Relaxed surfaces of Ga3Zn2Rh4 (I4/mmm)

Miller indices refer to the conventional cell with roughly a = 3.0 Å, c = 27.2 Å. A slab's termination, or an adsorbate's site, needn't be the most stable one. Unless it was free, the lattice is the bulk crystal's, which may come from another functional.

A (001) slab (3 Ga, 4 Rh and 2 Zn atoms), relaxed in r2SCAN:
9
Lattice="2.9967 0 0 0 2.9967 0 0 0 26.3363" pbc="T T F"
Zn 0 0 7.247
Rh 1.498 1.498 8.681
Ga 0 0 10.136
Rh 1.498 1.498 11.673
Ga 0 0 13.168
Rh 1.498 1.498 14.663
Ga 0 0 16.201
Rh 1.498 1.498 17.656
Zn 0 0 19.089
